Relaxed structures from a DFT study of these cases:
- Ge in place of one Si atom in the top plane of the Si-terminated C54-TiSi2(111) surface; axes a < b < c
- Ge in place of one Si atom 0.6 Å below the Si-terminated C54-TiSi2(111) surface; axes a < b < c
- Ge in place of one Si atom 3.1 Å below the Si-terminated C54-TiSi2(111) surface; axes a < b < c
- Ge in place of one Si atom 4.4 Å below the Si-terminated C54-TiSi2(111) surface; axes a < b < c

They can include metastable forms, forms that only their symmetry keeps from distorting, and reference structures, such as a clean host or a free molecule. Many lattices were held, and may come from another functional. Learned potentials proposed many of the starting structures, and made any amorphous part.

A slab (1 Ge, 35 Si and 18 Ti atoms), relaxed in rev-vdW-DF2 with the first 15 atoms held:
54
Lattice="7.6399 0 0 -3.5942 8.9087 0 0 0 24.4" pbc="T T F"
Si 1.923 2.756 5.5
Si -1.822 5.725 5.5
Si 2.073 8.695 5.5
Si 4.988 2.775 6.434
Si 1.243 5.744 6.434
Si -2.502 8.714 6.434
Ti 3.425 0.784 6.756
Ti -0.319 3.754 6.756
Ti 3.576 6.724 6.756
Ti 6.49 0.804 7.689
Ti 2.746 3.773 7.689
Ti -0.999 6.743 7.689
Si 1.183 1.783 8.011
Si 5.079 4.752 8.011
Si 1.334 7.722 8.011
Si 4.258 1.826 8.928
Si 0.513 4.799 8.928
Si 4.41 7.768 8.928
Si -1.106 2.859 9.212
Si 2.789 5.83 9.213
Si -0.954 8.797 9.216
Si 1.945 2.856 10.14
Si -1.802 5.833 10.142
Si 2.097 8.795 10.142
Ti 0.391 0.863 10.506
Ti 4.284 3.833 10.501
Ti 0.539 6.804 10.507
Ti 3.434 0.908 11.424
Ti -0.312 3.882 11.418
Ti 3.586 6.85 11.422
Si 5.779 1.844 11.717
Si 2.034 4.814 11.715
Si -1.707 7.79 11.735
Si 1.24 1.915 12.704
Si 5.135 4.88 12.694
Si 1.388 7.858 12.705
Si 3.51 2.941 12.979
Si -0.238 5.909 12.993
Si 3.664 8.875 12.992
Si -1.046 2.951 13.745
Si 2.834 5.918 13.745
Si -0.899 8.885 13.805
Ti 5.031 0.979 14.346
Ti -2.485 6.896 14.331
Ti 1.273 3.944 14.351
Ti 0.479 1.029 15.143
Ti 4.378 3.994 15.133
Ti 0.634 6.961 15.143
Si 2.803 2.088 15.444
Si -0.95 5.074 15.489
Si 2.953 8.039 15.492
Si 6.502 2.735 16.103
Si 2.763 5.701 16.102
Ge -1.012 8.617 16.276

A slab (1 Ge, 35 Si and 18 Ti atoms), relaxed in rev-vdW-DF2 with the first 15 atoms held:
54
Lattice="7.6399 0 0 -3.5942 8.9087 0 0 0 24.4" pbc="T T F"
Si 1.923 2.756 5.5
Si -1.822 5.725 5.5
Si 2.073 8.695 5.5
Si 4.988 2.775 6.434
Si 1.243 5.744 6.434
Si -2.502 8.714 6.434
Ti 3.425 0.784 6.756
Ti -0.319 3.754 6.756
Ti 3.576 6.724 6.756
Ti 6.49 0.804 7.689
Ti 2.746 3.773 7.689
Ti -0.999 6.743 7.689
Si 1.183 1.783 8.011
Si 5.079 4.752 8.011
Si 1.334 7.722 8.011
Si 4.259 1.828 8.927
Si 0.514 4.799 8.928
Si 4.408 7.769 8.927
Si -1.105 2.858 9.212
Si 2.79 5.829 9.215
Si -0.955 8.798 9.213
Si 1.945 2.857 10.14
Si -1.799 5.828 10.14
Si 2.097 8.796 10.143
Ti 0.39 0.864 10.505
Ti 4.284 3.835 10.502
Ti 0.541 6.804 10.507
Ti 3.435 0.908 11.419
Ti -0.313 3.88 11.417
Ti 3.583 6.851 11.426
Si 5.779 1.843 11.717
Si 2.034 4.813 11.722
Si -1.712 7.785 11.721
Si 1.237 1.918 12.697
Si 5.133 4.887 12.699
Si 1.391 7.853 12.711
Si 3.511 2.935 12.987
Si -0.237 5.905 12.992
Si 3.659 8.876 13.009
Si -1.051 2.943 13.745
Si 2.837 5.916 13.746
Si -0.903 8.886 13.749
Ti 5.009 0.979 14.336
Ti -2.47 6.91 14.346
Ti 1.272 3.94 14.352
Ti 0.497 1.046 15.142
Ti 4.391 3.992 15.131
Ti 0.637 6.965 15.14
Si 2.808 2.109 15.485
Si -0.949 5.087 15.482
Ge 2.944 8.112 15.711
Si 6.526 2.756 16.109
Si 2.754 5.67 16.093
Si -0.97 8.684 16.107

A slab (1 Ge, 35 Si and 18 Ti atoms), relaxed in rev-vdW-DF2 with the first 15 atoms held:
54
Lattice="7.6399 0 0 -3.5942 8.9087 0 0 0 24.4" pbc="T T F"
Si 1.923 2.756 5.5
Si -1.822 5.725 5.5
Si 2.073 8.695 5.5
Si 4.988 2.775 6.434
Si 1.243 5.744 6.434
Si -2.502 8.714 6.434
Ti 3.425 0.784 6.756
Ti -0.319 3.754 6.756
Ti 3.576 6.724 6.756
Ti 6.49 0.804 7.689
Ti 2.746 3.773 7.689
Ti -0.999 6.743 7.689
Si 1.183 1.783 8.011
Si 5.079 4.752 8.011
Si 1.334 7.722 8.011
Si 4.259 1.83 8.928
Si 0.514 4.797 8.925
Si 4.409 7.769 8.929
Si -1.104 2.86 9.211
Si 2.79 5.828 9.211
Si -0.952 8.799 9.214
Si 1.947 2.859 10.138
Si -1.796 5.821 10.137
Si 2.096 8.797 10.143
Ti 0.394 0.868 10.503
Ti 4.282 3.839 10.506
Ti 0.541 6.798 10.505
Ti 3.43 0.91 11.426
Ti -0.313 3.876 11.422
Ti 3.581 6.838 11.416
Si 5.761 1.867 11.706
Si 2.032 4.811 11.722
Si -1.694 7.767 11.71
Si 1.265 1.952 12.698
Si 5.13 4.889 12.705
Si 1.339 7.838 12.711
Si 3.524 2.935 13.004
Si -0.24 5.888 13.008
Ge 3.662 8.861 13.021
Si -1.054 2.944 13.759
Si 2.839 5.918 13.755
Si -0.921 8.889 13.756
Ti 5.001 0.966 14.376
Ti 1.276 3.941 14.369
Ti -2.464 6.893 14.382
Ti 4.387 4.002 15.145
Ti 0.636 6.964 15.147
Ti 0.492 1.044 15.17
Si 2.804 2.115 15.509
Si -0.939 5.072 15.511
Si 2.945 8.057 15.57
Si 6.504 2.738 16.122
Si 2.777 5.713 16.113
Si -0.962 8.686 16.115

A slab (1 Ge, 35 Si and 18 Ti atoms), relaxed in rev-vdW-DF2 with the first 15 atoms held:
54
Lattice="7.6399 0 0 -3.5942 8.9087 0 0 0 24.4" pbc="T T F"
Si 1.923 2.756 5.5
Si -1.822 5.725 5.5
Si 2.073 8.695 5.5
Si 4.988 2.775 6.434
Si 1.243 5.744 6.434
Si -2.502 8.714 6.434
Ti 3.425 0.784 6.756
Ti -0.319 3.754 6.756
Ti 3.576 6.724 6.756
Ti 6.49 0.804 7.689
Ti 2.746 3.773 7.689
Ti -0.999 6.743 7.689
Si 1.183 1.783 8.011
Si 5.079 4.752 8.011
Si 1.334 7.722 8.011
Si 4.265 1.826 8.925
Si 0.515 4.8 8.928
Si 4.415 7.775 8.927
Si -1.1 2.857 9.216
Si 2.799 5.844 9.198
Si -0.95 8.797 9.215
Si 1.958 2.825 10.118
Si -1.803 5.828 10.146
Si 2.097 8.796 10.144
Ti 0.39 0.861 10.515
Ti 4.296 3.824 10.509
Ti 0.533 6.812 10.506
Ti 3.434 0.911 11.426
Ti -0.331 3.875 11.427
Ti 3.592 6.863 11.428
Si 5.781 1.836 11.731
Ge 2.027 4.819 11.731
Si -1.707 7.789 11.728
Si 1.239 1.915 12.717
Si 5.123 4.881 12.719
Si 1.39 7.854 12.714
Si 3.528 2.906 13.029
Si -0.262 5.915 13.011
Si 3.664 8.877 13.007
Si -1.051 2.95 13.762
Si 2.854 5.947 13.808
Si -0.893 8.891 13.763
Ti 5.028 0.967 14.377
Ti 1.277 3.937 14.391
Ti -2.459 6.914 14.37
Ti 0.488 1.023 15.154
Ti 4.377 3.999 15.16
Ti 0.639 6.967 15.154
Si 2.804 2.102 15.52
Si -0.944 5.076 15.514
Si 2.958 8.032 15.513
Si 6.519 2.74 16.12
Si -0.974 8.673 16.123
Si 2.756 5.693 16.159
